Crystal record: KMgScN2 (P-4m2)

The formula and the starting structure were drawn at random, so another structure may well be more stable.

PBEsol: plane-wave DFT (our DFT code), gave the structure
G0W0@PBE: many-body GW (VASP), at the PBEsol geometry
PET-OMAD-S+D3(BJ): machine-learned potential, relaxed for itself
r2SCAN: meta-GGA DFT (VASP), relaxed for itself

Computing times, on virtual CPUs of a shared Intel Xeon (Granite Rapids) server
Method | k-points | One run
PBEsol (our DFT code) | 7×7×4 | 25 s on 1 CPU
r2SCAN (VASP) | 7×7×4 | not given
PBE0+D3(BJ)-ATM (our DFT code) | 4×4×2 | 35 s on 1 CPU
G0W0@PBE (VASP) | 3×3×2 | not given
PET-OMAD-S+D3(BJ) | n/a | under 1 s on 1 CPU
One run is the wall time to compute the 5-atom cell from scratch, at fixed geometry with those k-points, plus any analysis of its bands, orbitals and charges, which differs between methods.

The G0W0@PBE k-mesh misses a band edge, which was reached by a step of 0.29 eV along the PBEsol bands. In PBEsol, the valence edge lies off the points of symmetry and was only roughly located, which at times puts the hole mass 10% or more off.

The crystal is tetragonal (P-4m2). Its primitive cell in POSCAR format:
KMgScN2
1.0
0 3.8976 0
0 0 3.8976
6.2045 0 0
N Mg K Sc
2 1 1 1
Direct
0.5 0 0.8662
0 0.5 0.1338
0 0 0
0 0 0.5
0.5 0.5 0

Property | Method and value
Band gap (eV) | PBEsol gives 1.55, G0W0@PBE gives 2.58, r2SCAN gives 1.88
Formation energy (eV/atom) | PBEsol gives −0.859, PET-OMAD-S+D3(BJ) gives −0.950, r2SCAN gives −1.000
Volume per atom (Å³) | PBEsol gives 18.85, PET-OMAD-S+D3(BJ) gives 18.08, r2SCAN gives 19.16
Mean static permittivity | PBEsol gives 12.4
Bulk modulus (GPa) | PBEsol gives 49, r2SCAN gives 51
Harmonic-mean electron mass (m_e) | PBEsol gives 0.400, r2SCAN gives 0.423
Harmonic-mean hole mass (m_e) | PBEsol gives 1.63, r2SCAN gives 1.70

In PBEsol the gap is indirect; the valence edge is mainly N p.

At 0 K, PBEsol finds no imaginary vibration at the zone centre, though PET-OMAD-S+D3(BJ) finds almost no stiffness against one strain.